Relaxed point defects in BiNbO4 (P-1)

Each is one defect in a periodic cell, named by the atoms that it adds and removes. Nearby atoms may have rearranged, and its site needn't be the most stable one. Unless it was free, the lattice is the bulk crystal's, which may come from another functional.

Ta in place of one Bi atom (Bi11Nb12O48Ta, charge +2), loosely relaxed in r2SCAN:
72
Lattice="5.5366 -7.9268 0.0914 5.5097 -1.9863 -7.7195 11.0708 7.1004 0.1113" pbc="T T T"
O 10.59 -7.499 -7.329
O 15.558 0.114 -7.205
O 10.047 0.562 -7.237
O 8.566 -3.25 -6.671
Bi 12.252 -0.778 -6.651
Bi 17.778 -1.073 -6.64
Ta 6.705 -0.487 -6.583
O 14.068 4.135 -6.621
O 14.087 -3.645 -6.523
O 5.996 -2.249 -6.452
Nb 12.418 -4.538 -6.277
Nb 6.99 -4.265 -6.326
Nb 12.422 3.149 -6.262
O 11.419 -2.789 -6.241
O 16.921 -3.03 -6.13
O 13.172 -6.447 -5.951
O 7.888 -5.976 -6.002
O 13.33 1.404 -5.869
O 16.18 2.301 -5.459
O 10.625 -5.179 -5.415
O 10.649 2.492 -5.36
O 8.174 -0.805 -5.321
O 13.853 -1.049 -5.162
Nb 9.461 1.025 -5.188
O 19.416 -1.328 -5.107
Nb 15.062 0.768 -5.123
Nb 9.53 -6.663 -5.01
O 10.76 -0.437 -4.868
O 5.471 -0.051 -4.937
Bi 9.604 -2.494 -4.751
O 16.471 -0.656 -4.75
Bi 15.106 4.809 -4.78
Bi 15.118 -2.822 -4.695
O 7.434 -3.708 -4.308
O 12.983 -4.169 -4.154
O 13.155 3.611 -4.164
O 9.032 1.194 -3.359
O 14.697 0.993 -3.303
O 9.049 -6.432 -3.248
Bi 17.864 -0.726 -2.846
Bi 6.934 -0.028 -2.769
O 16.8 -2.721 -2.667
O 11.251 -2.366 -2.703
O 5.722 -2.048 -2.725
Bi 12.521 -0.322 -2.736
Nb 7.041 -3.518 -2.465
O 8.334 -1.715 -2.516
Nb 12.57 -3.842 -2.361
O 2.75 -1.498 -2.4
O 5.905 -5.011 -2.303
O 13.811 -2.071 -2.322
Nb 12.67 3.792 -2.337
O 11.438 2.379 -2.104
O 11.338 -5.225 -1.973
O 8.777 -4.156 -1.709
O 8.75 3.402 -1.65
O 14.347 3.105 -1.46
O 16.198 -0.433 -1.408
O 5.008 0.302 -1.256
Nb 9.654 1.66 -1.271
O 10.788 -0.035 -1.246
Nb 15.309 1.36 -1.228
Nb 9.571 -5.899 -1.128
Bi 9.834 -2.03 -0.928
Bi 4.316 -1.778 -0.898
O 13.667 0.43 -0.854
O 8.058 0.629 -0.888
Bi 9.839 5.525 -0.913
O 7.781 -6.542 -0.402
O 6.623 -2.927 -0.366
O 12.134 4.459 -0.289
O 12.096 -3.177 -0.227

Ta in place of one Bi atom (Bi11Nb12O48Ta, atomic moments summing to 1.8 μB), loosely relaxed in r2SCAN:
72
Lattice="5.5366 -7.9268 0.0914 5.5097 -1.9863 -7.7195 11.0708 7.1004 0.1113" pbc="T T T"
O 9.876 -7.211 -7.309
O 15.599 0.013 -7.231
O 10.077 0.446 -7.16
Bi 12.116 -0.873 -6.78
Bi 17.779 -1.104 -6.659
O 14.063 -3.517 -6.561
O 8.206 -2.836 -6.636
O 5.702 -2.527 -6.621
O 14.044 4.197 -6.632
Ta 7.054 -1.162 -6.533
O 16.858 -3.023 -6.262
Nb 12.463 -4.57 -6.221
Nb 6.917 -4.346 -6.206
O 11.345 -2.832 -6.195
Nb 12.437 3.162 -6.232
O 13.375 -6.293 -5.869
O 13.324 1.417 -5.944
O 7.948 -5.914 -5.777
O 16.179 2.161 -5.509
O 10.727 -5.232 -5.405
O 10.685 2.549 -5.36
O 5.62 -0.244 -5.319
Nb 9.556 1.017 -5.276
Nb 9.685 -6.804 -5.175
O 13.827 -1.071 -5.176
Nb 15.001 0.649 -5.184
O 8.236 -0.802 -5.059
O 19.363 -1.37 -5.006
O 16.487 -0.7 -4.754
O 10.825 -0.526 -4.828
Bi 15.095 -2.81 -4.695
Bi 15.032 4.77 -4.732
Bi 9.76 -2.475 -4.538
O 7.274 -3.645 -4.281
O 13.056 3.712 -4.216
O 13.02 -4.072 -4.136
O 14.633 0.944 -3.375
O 9.132 1.163 -3.352
O 9.407 -6.638 -3.299
Bi 17.939 -0.655 -2.868
Bi 12.559 -0.316 -2.785
Bi 7.033 -0.018 -2.848
O 11.222 -2.397 -2.704
O 16.837 -2.595 -2.638
O 5.677 -1.979 -2.638
Nb 7.016 -3.503 -2.399
O 8.358 -1.725 -2.444
O 2.768 -1.407 -2.383
Nb 12.634 -3.827 -2.287
O 13.855 -2.037 -2.319
Nb 12.621 3.854 -2.266
O 5.877 -4.984 -2.221
O 11.452 2.367 -2.161
O 11.445 -5.238 -1.954
O 8.764 -4.239 -1.765
O 14.397 3.187 -1.748
O 8.797 3.407 -1.616
Nb 9.617 -5.938 -1.282
O 16.234 -0.322 -1.334
Nb 9.677 1.642 -1.349
O 10.8 -0.071 -1.243
Nb 15.219 1.419 -1.244
O 5.169 0.268 -1.072
O 8.052 0.649 -0.965
Bi 4.337 -1.741 -0.894
O 13.563 0.441 -0.943
Bi 9.885 -2.004 -0.813
Bi 9.916 5.657 -0.845
O 7.755 -6.571 -0.382
O 6.629 -2.934 -0.324
O 12.237 4.326 -0.292
O 12.112 -3.133 -0.248

Ta in place of one Bi atom (Bi11Nb12O48Ta, charge +1, atomic moments summing to 0.9 μB), loosely relaxed in r2SCAN:
72
Lattice="5.5366 -7.9268 0.0914 5.5097 -1.9863 -7.7195 11.0708 7.1004 0.1113" pbc="T T T"
O 10.56 -7.517 -7.311
O 15.56 0.088 -7.217
O 10.007 0.511 -7.173
O 8.567 -3.217 -6.657
Bi 17.73 -1.065 -6.669
Bi 12.217 -0.774 -6.687
Ta 6.695 -0.475 -6.565
O 14.085 4.164 -6.616
O 14.089 -3.647 -6.539
O 5.982 -2.256 -6.42
Nb 12.407 -4.53 -6.252
Nb 6.987 -4.229 -6.328
O 11.409 -2.79 -6.255
O 16.906 -3.026 -6.167
Nb 12.431 3.179 -6.246
O 7.87 -5.955 -6.011
O 13.137 -6.457 -5.923
O 13.336 1.411 -5.893
O 16.188 2.291 -5.47
O 10.621 -5.181 -5.425
O 10.665 2.514 -5.378
Nb 9.486 1.018 -5.266
O 13.817 -1.052 -5.162
O 8.087 -0.806 -5.179
Nb 15.059 0.768 -5.163
O 19.353 -1.318 -5.072
Nb 9.502 -6.652 -5.022
O 10.758 -0.456 -4.861
O 5.396 -0.079 -4.91
O 16.468 -0.664 -4.77
Bi 15.114 4.858 -4.767
Bi 15.062 -2.828 -4.68
Bi 9.584 -2.476 -4.72
O 7.447 -3.72 -4.286
O 12.997 -4.141 -4.165
O 13.136 3.604 -4.175
O 9.048 -6.394 -3.258
O 14.706 0.977 -3.328
O 9.074 1.179 -3.349
Bi 17.878 -0.743 -2.879
Bi 7.017 -0.042 -2.858
Bi 12.544 -0.33 -2.768
O 16.813 -2.72 -2.67
O 11.271 -2.359 -2.692
O 5.751 -2.051 -2.72
O 8.371 -1.73 -2.499
Nb 7.054 -3.531 -2.437
O 13.86 -2.061 -2.376
O 2.779 -1.503 -2.43
O 5.906 -5.017 -2.293
Nb 12.572 -3.845 -2.328
Nb 12.683 3.789 -2.34
O 11.459 2.383 -2.089
O 11.347 -5.212 -1.963
O 8.767 -4.148 -1.665
O 8.772 3.411 -1.649
O 14.354 3.092 -1.473
O 16.217 -0.433 -1.412
Nb 9.642 1.635 -1.325
Nb 9.568 -5.937 -1.175
O 10.805 -0.038 -1.234
O 5.021 0.288 -1.246
Nb 15.312 1.34 -1.236
Bi 9.869 -2.043 -0.89
Bi 4.345 -1.762 -0.902
O 13.668 0.414 -0.881
O 8.05 0.627 -0.902
Bi 9.843 5.535 -0.921
O 7.76 -6.54 -0.315
O 6.602 -2.933 -0.349
O 12.151 4.486 -0.295
O 12.141 -3.162 -0.239
